Relaxed structures from a DFT study of interstitial H near the interface of Si3N4 on Si(001)

They can include metastable forms and reference structures, such as a clean host or a free molecule. Learned potentials proposed many of the starting structures, and made any amorphous part.

A periodic cell (H19N72Si163, net moment 1 μB), relaxed in r2SCAN:
254
Lattice="11.5491 0 0 0 11.5491 0 0.5542 0.4135 28.1478" pbc="T T T"
H 2.389 7.87 0.019
Si 6.569 8.965 0.028
N 6.561 10.659 0.098
H 0.721 2.087 0.191
N 4.173 0.277 0.513
N 0.894 4.618 0.538
N 3.869 4.155 0.561
H 0.686 5.608 0.592
Si 9.747 0.382 0.787
Si 9.73 8.428 0.937
Si 2.54 0.121 1.151
Si 9.491 4.344 1.239
Si 5.488 3.908 1.25
Si 2.856 7.932 1.433
Si 5.649 11.471 1.38
Si 2.336 4.182 1.483
Si 5.236 7.911 1.577
Si 9.85 2.25 2.319
Si 9.817 6.35 2.326
Si 2.164 2.079 2.536
Si 5.92 5.895 2.549
Si 9.652 10.16 2.479
Si 5.932 1.989 2.558
Si 2.195 9.855 2.616
Si 2.277 6.093 2.779
Si 5.742 9.763 2.936
Si 0.171 2.202 3.799
Si 7.942 2.155 3.783
Si 7.929 6.106 3.78
Si 0.157 6.155 3.804
Si 0.109 9.952 3.79
Si 4.036 2.04 3.98
Si 7.841 9.891 3.968
Si 4.148 5.968 4.119
Si 3.878 9.853 4.249
Si 7.928 4.12 5.121
Si 0.17 4.159 5.134
Si 0.144 0.29 5.215
Si 0.134 8.025 5.208
Si 7.856 0.291 5.274
Si 4.054 3.99 5.328
Si 7.857 7.94 5.272
Si 3.975 0.256 5.479
Si 4.017 7.88 5.459
Si 9.816 4.109 6.537
Si 9.79 0.24 6.626
Si 2.06 4.084 6.576
Si 6.028 4.072 6.584
Si 2.018 7.914 6.649
Si 9.79 7.943 6.609
Si 1.997 0.256 6.701
Si 5.972 0.251 6.706
Si 5.983 7.944 6.697
Si 9.806 2.205 7.941
Si 2.034 2.203 7.999
Si 5.986 2.199 8.011
Si 2.051 5.982 7.973
Si 5.966 5.98 7.979
Si 9.804 6.003 7.954
Si 2.056 9.829 8.005
Si 5.971 9.849 8.041
Si 9.789 9.843 7.997
Si 4.004 2.193 9.308
Si 7.912 2.194 9.347
Si 4.004 5.993 9.3
Si 7.883 5.988 9.333
Si 11.707 5.972 9.348
Si 4.005 9.814 9.339
Si 11.685 2.194 9.365
Si 7.881 9.815 9.392
Si 11.708 9.795 9.379
Si 4.01 0.226 10.615
Si 7.895 0.24 10.649
Si 11.714 0.22 10.647
Si 3.993 4.103 10.693
Si 7.879 4.107 10.737
Si 4.006 7.876 10.716
Si 11.713 4.1 10.755
Si 7.863 7.861 10.753
Si 11.722 7.853 10.758
Si 5.942 0.253 11.942
Si 2.1 0.233 11.974
Si 9.805 11.704 11.993
Si 2.107 4.103 12.109
Si 5.909 4.108 12.054
Si 9.798 4.097 12.105
Si 2.111 7.85 12.134
Si 5.91 7.85 12.112
Si 9.791 7.806 12.114
Si 5.877 2.15 13.327
Si 9.81 2.085 13.282
Si 2.069 9.874 13.336
Si 5.972 9.89 13.283
Si 2.142 2.125 13.366
Si 9.797 9.776 13.359
Si 2.137 5.947 13.613
Si 5.876 5.928 13.569
Si 9.8 5.938 13.601
Si 7.853 2.026 14.531
Si 11.726 2.029 14.605
Si 4.042 10.027 14.575
Si 7.862 9.741 14.673
Si 11.705 9.781 14.718
Si 4.022 2.199 14.8
Si 7.808 5.849 14.921
Si 11.759 5.927 14.994
Si 4.024 5.927 15.123
Si 7.853 11.716 15.916
Si 4.12 8.219 15.968
Si 11.638 11.722 16.024
Si 4.01 0.278 16.128
Si 7.876 3.744 16.076
Si 11.718 3.791 16.104
Si 7.769 7.867 16.14
Si 11.836 7.975 16.245
Si 3.999 3.799 16.582
H 9.603 9.777 17.147
Si 9.679 0.664 17.29
Si 9.799 3.139 17.283
Si 9.737 8.287 17.305
Si 2.357 8.659 17.389
Si 6.032 11.684 17.374
Si 1.99 11.768 17.398
Si 5.907 8.52 17.458
Si 6.186 3.201 17.629
Si 1.81 3.285 17.726
N 6.075 10.121 18.176
N 2.106 10.223 18.251
N 6.302 1.531 18.433
N 1.624 1.618 18.479
N 2.773 7.405 18.534
N 5.659 7.353 18.722
H 6.396 6.657 18.799
N 9.812 3.969 18.877
N 6.667 4.307 18.937
N 1.34 4.494 18.935
H 11.585 7.148 18.892
H 6.808 10.084 18.896
N 4.027 5.066 19.412
Si 4.186 6.8 19.386
N 11.126 9.852 19.439
Si 9.921 11.118 19.404
Si 1.358 7.299 19.528
Si 9.82 8.671 19.613
Si 8.236 4.032 19.675
Si 11.34 4.216 19.756
Si 1.24 10.112 19.78
Si 0.779 1.335 20.044
N 8.746 10.032 20.124
N 10.666 0.833 20.231
Si 6.429 1.648 20.191
Si 5.377 4.26 20.161
Si 2.481 4.86 20.245
H 10.045 1.615 20.407
N 1.639 8.698 20.542
N 7.832 2.58 20.612
N 5.106 2.66 20.659
N 0.511 2.891 20.659
N 1.756 6.296 20.802
H 4.019 10.212 20.831
N 1.586 11.497 20.788
N 9.292 7.707 20.979
H 6.112 8.604 21.031
N 8.4 5.003 21.095
N 4.172 7.131 21.162
N 10.962 5.038 21.26
N 5.993 0.509 21.461
Si 2.594 7.683 21.511
N 5.796 5.05 21.638
H 6.541 5.733 21.58
Si 8.339 9.153 21.587
Si 9.604 6.102 21.685
N 6.614 9.163 21.72
N 3.102 4.328 21.785
N 3.994 10.339 21.845
Si 8.302 3.542 22
Si 11.255 3.467 22.042
Si 4.889 1.748 22.11
Si 4.307 5.658 22.183
Si 2.657 11.412 22.194
N 3.175 1.515 22.329
Si 5.702 10.526 22.261
N 9.796 2.745 22.38
H 11.6 8.711 22.485
H 10.959 11.53 22.705
Si 2.502 3.048 22.794
N 11.311 7.912 23.038
N 2.428 7.991 23.104
N 0.823 3.048 23.221
N 8.945 9.46 23.22
N 9.309 6.346 23.429
N 5.484 2.009 23.746
N 8.002 3.753 23.718
N 2.078 10.74 23.742
N 10.852 11.451 23.716
N 8.237 0.897 23.813
Si 9.818 8.017 23.82
Si 9.126 2.366 23.901
N 4.254 5.882 23.887
Si 1.111 7.353 23.914
N 6.052 10.788 23.975
N 1.368 5.715 24.085
Si 9.207 11.014 24.129
H 4.448 7.871 24.24
N 3.112 3.453 24.317
Si 2.671 9.176 24.289
Si 6.606 0.848 24.395
Si 8.404 5.261 24.501
H 0.636 5.228 24.603
Si 2.86 5.121 24.671
N 4.311 8.783 24.668
Si 0.747 11.437 24.66
Si 11.98 2.725 24.843
N 7.061 6.248 24.886
Si 4.504 2.742 25.003
Si 5.516 5.573 25.01
N 10.285 2.488 25.087
N 1.292 1.371 25.342
N 1.409 8.365 25.306
Si 5.576 9.721 25.262
N 10.092 8.329 25.542
N 5.26 4.064 25.789
N 8.809 10.787 25.809
N 11.932 4.076 25.974
N 6.624 0.996 26.146
N 3.969 1.575 26.147
N 9.074 4.798 26.07
N 11.855 10.654 26.078
Si 11.658 8.972 26.224
Si 10.297 3.66 26.323
N 6.992 8.805 26.258
Si 8.822 9.184 26.328
N 2.876 5.175 26.389
Si 6.766 7.046 26.431
N 5.192 6.478 26.531
N 4.818 10.51 26.537
Si 2.353 1.424 26.685
Si 5.097 0.581 26.954
H 4.063 10.007 26.984
Si 8.045 11.908 26.994
Si 1.609 4.34 27.138
Si 4.458 5.026 27.068
N 1.999 2.764 27.671
H 7.076 3.11 27.674
H 10.264 3.18 27.692
Si 8.432 5.021 27.698
N 7.788 6.591 27.694
N 9.118 1.254 27.85
Si 12.033 10.983 27.769
N 2.113 11.686 27.867
N 7.058 4.063 28.02
H 8.43 7.3 28.03
N 8.85 9.007 28.044
N 11.611 9.188 27.986

A periodic cell (H19N72Si163, charge +1), relaxed in HSE06:
254
Lattice="11.5491 0 0 0 11.5491 0 0.5542 0.4135 28.1478" pbc="T T T"
N 6.869 3.531 0.034
Si 6.557 8.947 0.021
N 11.406 5.004 0.126
N 6.538 10.636 0.102
H 0.669 2.379 0.416
H 0.164 5.931 0.392
N 4.054 3.93 0.474
N 4.16 0.226 0.568
Si 9.698 0.442 0.804
Si 9.899 4.555 0.993
Si 9.711 8.474 0.958
Si 5.668 3.799 1.232
Si 2.556 11.542 1.231
Si 2.554 3.588 1.275
Si 2.839 7.773 1.344
Si 5.649 11.409 1.408
Si 5.226 7.842 1.555
Si 9.946 2.364 2.234
Si 2.147 5.752 2.406
Si 9.769 6.399 2.376
Si 5.897 5.816 2.514
Si 9.634 10.201 2.485
Si 5.995 1.909 2.583
Si 2.172 9.674 2.593
Si 2.271 1.825 2.719
Si 5.726 9.684 2.934
Si 8.027 2.16 3.746
Si 0.172 6.068 3.721
Si 0.193 2.16 3.8
Si 7.881 6.058 3.784
Si 0.102 9.895 3.773
Si 4 5.792 3.919
Si 7.831 9.856 3.961
Si 4.156 1.939 4.071
Si 3.853 9.754 4.229
Si 0.182 4.118 5.123
Si 7.932 4.086 5.127
Si 0.166 0.231 5.203
Si 7.898 0.271 5.242
Si 0.168 7.942 5.154
Si 4.05 3.936 5.317
Si 3.958 7.724 5.335
Si 7.858 7.895 5.25
Si 4.009 0.133 5.51
Si 9.828 4.066 6.529
Si 9.813 0.187 6.614
Si 2.063 4.039 6.574
Si 6.025 4.038 6.573
Si 2.024 7.855 6.622
Si 5.939 7.851 6.612
Si 9.811 7.869 6.565
Si 2.013 0.21 6.698
Si 6.017 0.195 6.698
Si 9.814 2.158 7.928
Si 9.814 5.957 7.946
Si 2.039 2.161 7.996
Si 5.981 2.155 7.992
Si 2.055 5.94 7.968
Si 5.97 5.94 7.968
Si 2.068 9.775 7.984
Si 5.975 9.765 7.987
Si 9.808 9.775 7.963
Si 4.009 2.16 9.302
Si 7.912 2.157 9.328
Si 11.712 5.938 9.345
Si 4.01 5.963 9.292
Si 7.888 5.955 9.321
Si 4.02 9.779 9.313
Si 11.687 2.157 9.359
Si 7.887 9.746 9.351
Si 11.718 9.75 9.362
Si 4.017 0.19 10.601
Si 7.892 0.189 10.611
Si 11.716 0.18 10.633
Si 3.999 4.076 10.686
Si 7.882 4.073 10.723
Si 11.716 4.067 10.75
Si 7.872 7.824 10.748
Si 4.015 7.85 10.705
Si 11.727 7.822 10.755
Si 5.949 0.226 11.927
Si 2.104 0.207 11.961
Si 5.915 4.089 12.048
Si 9.799 11.675 11.973
Si 2.112 4.083 12.101
Si 9.798 4.077 12.098
Si 2.12 7.832 12.127
Si 5.918 7.831 12.107
Si 9.796 7.787 12.114
Si 5.882 2.128 13.316
Si 9.808 2.063 13.27
Si 2.073 9.858 13.333
Si 5.977 9.873 13.281
Si 2.146 2.105 13.354
Si 9.795 9.761 13.359
Si 2.141 5.932 13.605
Si 5.882 5.914 13.565
Si 9.802 5.921 13.6
Si 7.855 2.022 14.529
Si 11.729 2.024 14.595
Si 4.046 10.02 14.574
Si 7.862 9.74 14.682
Si 11.708 9.778 14.715
Si 4.025 2.19 14.791
Si 7.811 5.847 14.925
Si 11.763 5.926 14.99
Si 4.026 5.921 15.117
Si 7.851 11.723 15.924
Si 4.119 8.217 15.973
Si 11.645 11.725 16.019
Si 4.015 0.277 16.127
Si 7.868 3.74 16.079
Si 11.72 3.79 16.097
Si 7.771 7.869 16.15
Si 11.841 7.979 16.247
Si 3.997 3.801 16.569
H 9.618 9.806 17.13
Si 9.688 0.678 17.279
Si 9.8 3.148 17.28
Si 9.744 8.314 17.303
Si 2.357 8.68 17.396
Si 6.031 11.701 17.386
Si 1.994 11.785 17.398
Si 5.904 8.532 17.465
Si 6.172 3.212 17.643
Si 1.812 3.304 17.729
N 6.083 10.133 18.173
N 2.112 10.244 18.256
N 1.632 1.638 18.477
N 6.281 1.551 18.454
N 2.769 7.434 18.551
N 5.649 7.38 18.741
H 6.375 6.674 18.805
N 9.811 3.988 18.871
N 6.654 4.33 18.942
N 1.342 4.519 18.94
H 11.584 7.189 18.89
H 6.822 10.095 18.883
N 4.023 5.098 19.436
Si 4.177 6.831 19.407
N 11.141 9.88 19.434
Si 9.941 11.146 19.39
Si 1.355 7.332 19.537
Si 9.834 8.708 19.61
Si 8.232 4.061 19.664
Si 11.337 4.24 19.751
Si 1.251 10.143 19.784
Si 0.791 1.361 20.037
N 8.766 10.069 20.119
N 10.683 0.861 20.216
Si 6.421 1.693 20.207
Si 5.377 4.3 20.184
Si 2.474 4.894 20.256
H 10.063 1.643 20.391
N 7.829 2.621 20.612
N 1.633 8.728 20.554
N 5.11 2.704 20.698
N 0.513 2.918 20.654
N 1.745 6.328 20.816
N 1.601 11.53 20.798
H 4.004 10.222 20.88
N 9.312 7.758 20.989
H 6.146 8.672 21.027
N 8.398 5.046 21.079
N 4.157 7.164 21.186
N 10.954 5.058 21.263
N 5.998 0.565 21.498
Si 2.579 7.714 21.526
H 6.522 5.785 21.6
Si 8.363 9.212 21.589
N 5.786 5.096 21.665
Si 9.601 6.144 21.676
N 6.637 9.226 21.726
N 3.093 4.372 21.809
N 4.001 10.394 21.885
Si 11.252 3.483 22.032
Si 8.308 3.588 21.984
Si 4.889 1.788 22.142
Si 4.286 5.695 22.201
Si 2.66 11.467 22.212
Si 5.713 10.575 22.277
N 3.176 1.568 22.355
N 9.79 2.77 22.374
H 11.605 8.695 22.442
Si 2.508 3.099 22.816
H 11.012 11.566 22.785
N 11.316 7.944 23.055
N 2.419 8.063 23.118
N 0.826 3.056 23.213
N 8.973 9.531 23.226
N 9.283 6.412 23.413
N 8.004 3.8 23.7
N 5.447 2.02 23.805
Si 9.821 8.076 23.817
N 2.095 10.83 23.788
N 10.884 11.521 23.794
N 8.229 0.936 23.854
Si 9.112 2.405 23.889
N 4.22 5.928 23.916
Si 1.115 7.42 23.94
N 6.064 10.815 23.993
N 1.375 5.782 24.134
H 4.436 7.929 24.238
Si 9.226 11.068 24.167
Si 2.67 9.246 24.304
Si 6.596 0.872 24.43
N 3.088 3.5 24.365
H 0.599 5.259 24.516
Si 8.393 5.319 24.468
Si 2.843 5.166 24.739
N 4.3 8.823 24.696
Si 0.789 11.516 24.74
Si 11.986 2.74 24.825
N 7.044 6.287 24.892
Si 4.486 2.786 25.046
Si 5.497 5.631 25.01
N 10.285 2.503 25.062
N 1.409 8.436 25.324
Si 5.561 9.771 25.275
N 1.301 1.467 25.496
N 10.098 8.395 25.544
N 5.249 4.125 25.782
N 8.807 10.829 25.847
N 11.939 4.061 25.92
N 9.114 4.876 26.008
N 11.889 10.716 26.133
N 6.586 1.01 26.175
Si 10.29 3.702 26.248
Si 11.658 9.037 26.245
N 3.948 1.741 26.321
N 6.978 8.834 26.281
Si 8.82 9.219 26.344
Si 6.765 7.068 26.44
N 2.834 5.239 26.507
N 4.751 10.586 26.507
N 5.189 6.5 26.565
Si 2.338 1.621 26.856
Si 5.069 0.626 27.003
H 4.049 10.04 26.984
Si 8.005 11.93 27.02
Si 1.392 4.608 27.147
Si 4.474 5.032 27.07
H 10.24 3.234 27.636
Si 8.581 5.085 27.67
N 7.786 6.582 27.689
Si 11.979 11.065 27.812
N 9.031 1.315 27.901
N 1.996 3.148 27.989
N 11.593 9.256 28.013
N 2.029 11.89 27.988
H 7.759 2.977 28.121
H 8.378 7.315 28.067
H 2.993 8.329 28.064
N 8.838 8.999 28.055

A periodic cell (H19N72Si163, net moment 1 μB), relaxed in HSE06:
254
Lattice="11.5491 0 0 0 11.5491 0 0.5542 0.4135 28.1478" pbc="T T T"
H 7.201 2.563 0.026
Si 6.558 8.952 0.019
N 6.875 3.533 0.062
N 11.422 4.85 0.14
N 6.552 10.641 0.102
H 0.675 2.105 0.333
N 4.174 0.252 0.539
N 4.09 4.076 0.548
H 0.329 5.665 0.527
Si 9.728 0.423 0.78
Si 9.717 8.449 0.947
Si 9.908 4.507 0.99
Si 2.547 0.088 1.173
Si 5.686 3.854 1.264
Si 2.878 7.915 1.411
Si 5.652 11.443 1.389
Si 2.616 4.02 1.506
Si 5.254 7.885 1.589
Si 9.93 2.348 2.236
Si 9.807 6.383 2.358
Si 9.658 10.196 2.468
Si 5.98 1.944 2.59
Si 2.248 2.007 2.595
Si 5.933 5.869 2.563
Si 2.259 6.017 2.643
Si 2.211 9.819 2.627
Si 5.755 9.739 2.944
Si 8.02 2.177 3.748
Si 0.207 2.208 3.776
Si 0.181 6.139 3.776
Si 7.93 6.097 3.8
Si 0.121 9.944 3.78
Si 4.101 1.998 4.026
Si 7.862 9.895 3.963
Si 4.105 5.934 4.062
Si 3.895 9.832 4.258
Si 7.947 4.112 5.129
Si 0.194 4.154 5.123
Si 0.183 0.289 5.198
Si 0.179 8.011 5.189
Si 7.916 0.306 5.252
Si 4.065 3.98 5.32
Si 7.893 7.941 5.264
Si 4.03 7.842 5.435
Si 4.024 0.218 5.512
Si 9.842 4.102 6.533
Si 9.834 0.234 6.619
Si 2.078 4.077 6.575
Si 6.04 4.07 6.578
Si 2.045 7.908 6.647
Si 9.83 7.927 6.595
Si 2.027 0.25 6.7
Si 6.032 0.247 6.704
Si 6.004 7.925 6.673
Si 9.83 2.198 7.937
Si 2.052 2.198 7.998
Si 6.004 2.196 8.006
Si 2.069 5.976 7.971
Si 5.989 5.976 7.974
Si 9.827 5.994 7.951
Si 2.08 9.823 8.002
Si 6.01 9.835 8.024
Si 9.823 9.831 7.985
Si 4.023 2.189 9.304
Si 7.931 2.191 9.341
Si 4.024 5.991 9.294
Si 7.904 5.983 9.329
Si 11.726 5.968 9.349
Si 4.036 9.812 9.324
Si 11.703 2.188 9.366
Si 7.912 9.8 9.383
Si 11.732 9.788 9.379
Si 4.028 0.221 10.608
Si 7.911 0.232 10.638
Si 11.727 0.214 10.647
Si 4.011 4.102 10.688
Si 7.896 4.103 10.734
Si 4.026 7.876 10.708
Si 11.728 4.096 10.755
Si 11.738 7.848 10.759
Si 7.884 7.854 10.753
Si 5.958 0.249 11.937
Si 2.116 0.228 11.969
Si 9.815 11.701 11.991
Si 2.124 4.101 12.105
Si 5.924 4.107 12.052
Si 9.811 4.097 12.106
Si 2.13 7.849 12.13
Si 5.927 7.848 12.109
Si 9.806 7.804 12.118
Si 5.886 2.147 13.322
Si 9.817 2.084 13.282
Si 2.08 9.872 13.334
Si 5.983 9.889 13.282
Si 2.153 2.122 13.36
Si 9.802 9.776 13.363
Si 2.149 5.946 13.608
Si 5.887 5.928 13.567
Si 9.809 5.938 13.605
Si 7.859 2.03 14.532
Si 11.736 2.031 14.601
Si 4.052 10.024 14.574
Si 7.867 9.743 14.682
Si 11.714 9.782 14.715
Si 4.03 2.197 14.797
Si 7.816 5.851 14.926
Si 11.769 5.929 14.992
Si 4.031 5.924 15.12
Si 7.853 11.725 15.92
Si 4.122 8.217 15.971
Si 11.647 11.726 16.018
Si 4.015 0.277 16.126
Si 7.864 3.743 16.082
Si 11.719 3.793 16.101
Si 7.771 7.871 16.149
Si 11.844 7.98 16.244
Si 3.995 3.8 16.576
H 9.618 9.801 17.126
Si 9.688 0.671 17.279
Si 9.795 3.143 17.277
Si 9.746 8.309 17.297
Si 2.359 8.667 17.393
Si 6.031 11.694 17.38
Si 1.994 11.774 17.396
Si 5.903 8.524 17.467
Si 6.168 3.204 17.643
Si 1.807 3.292 17.728
N 6.083 10.127 18.169
N 2.11 10.23 18.249
N 6.278 1.541 18.445
N 1.628 1.625 18.471
N 2.769 7.415 18.54
N 5.642 7.368 18.737
H 6.381 6.678 18.824
N 9.8 3.978 18.865
N 6.644 4.315 18.943
N 1.334 4.503 18.933
H 11.584 7.171 18.872
H 6.82 10.091 18.882
N 4.015 5.073 19.425
Si 4.172 6.807 19.405
N 11.136 9.858 19.424
Si 9.934 11.122 19.388
Si 1.353 7.309 19.525
Si 9.829 8.684 19.605
Si 8.222 4.042 19.663
Si 11.327 4.224 19.745
Si 1.246 10.122 19.777
Si 0.783 1.342 20.032
N 8.761 10.043 20.113
N 10.676 0.836 20.214
Si 6.412 1.67 20.203
Si 5.364 4.276 20.185
Si 2.468 4.869 20.252
H 10.056 1.614 20.406
N 1.632 8.705 20.542
N 7.819 2.598 20.604
N 0.495 2.899 20.636
N 5.098 2.678 20.687
N 1.736 6.304 20.802
H 4.01 10.217 20.847
N 1.594 11.509 20.782
N 9.298 7.727 20.97
H 6.125 8.641 21.013
N 8.385 5.022 21.077
N 4.149 7.13 21.18
N 10.943 5.038 21.253
N 5.987 0.534 21.481
Si 2.573 7.685 21.518
H 6.507 5.757 21.609
Si 8.348 9.174 21.579
N 5.77 5.068 21.666
Si 9.591 6.117 21.673
N 6.623 9.197 21.704
N 3.082 4.338 21.797
N 3.994 10.36 21.856
Si 11.241 3.462 22.023
Si 8.296 3.563 21.983
Si 4.88 1.76 22.136
Si 4.269 5.66 22.212
Si 2.653 11.429 22.198
N 3.168 1.53 22.345
Si 5.701 10.544 22.267
N 9.778 2.746 22.36
H 11.598 8.675 22.47
H 10.958 11.512 22.727
Si 2.495 3.063 22.813
N 11.302 7.896 23.046
N 2.409 8 23.11
N 0.813 3.024 23.189
N 8.946 9.478 23.215
N 9.264 6.376 23.403
N 7.992 3.765 23.694
N 2.066 10.752 23.739
N 10.846 11.455 23.737
N 8.213 0.897 23.822
N 5.451 2.003 23.784
Si 9.805 8.032 23.813
Si 9.1 2.365 23.877
N 4.206 5.879 23.924
Si 1.102 7.36 23.934
N 6.044 10.784 23.982
N 1.362 5.728 24.135
Si 9.198 11.023 24.144
H 4.419 7.876 24.271
Si 2.653 9.191 24.288
Si 6.585 0.843 24.413
N 3.083 3.46 24.352
Si 8.379 5.283 24.469
H 0.614 5.221 24.606
N 4.288 8.795 24.683
Si 0.748 11.44 24.675
Si 11.97 2.688 24.803
Si 2.824 5.116 24.763
N 7.027 6.244 24.89
Si 4.474 2.743 25.04
Si 5.481 5.579 25.024
N 10.265 2.456 25.053
N 1.395 8.387 25.308
Si 5.555 9.733 25.272
N 1.29 1.37 25.363
N 10.078 8.348 25.535
N 5.233 4.075 25.808
N 8.792 10.793 25.825
N 11.932 4.034 25.872
N 9.108 4.848 26
N 11.853 10.664 26.09
N 6.591 0.983 26.156
N 3.927 1.63 26.231
Si 10.298 3.678 26.225
Si 11.643 8.986 26.23
N 6.972 8.801 26.273
Si 8.808 9.185 26.335
Si 6.744 7.035 26.435
N 2.815 5.154 26.524
N 5.165 6.472 26.546
N 4.785 10.53 26.535
Si 2.296 1.493 26.75
Si 5.067 0.595 26.976
H 4.028 10.024 26.97
Si 8.015 11.913 27.003
Si 4.447 5.008 27.095
Si 1.421 4.401 27.187
H 10.237 3.229 27.62
N 1.85 2.831 27.743
Si 8.591 5.07 27.667
N 7.773 6.559 27.683
Si 12.003 11.005 27.777
N 9.062 1.285 27.873
N 2.077 11.733 27.91
N 8.835 8.984 28.048
N 11.59 9.213 27.992
H 8.352 7.301 28.062
H 2.99 8.346 28.137
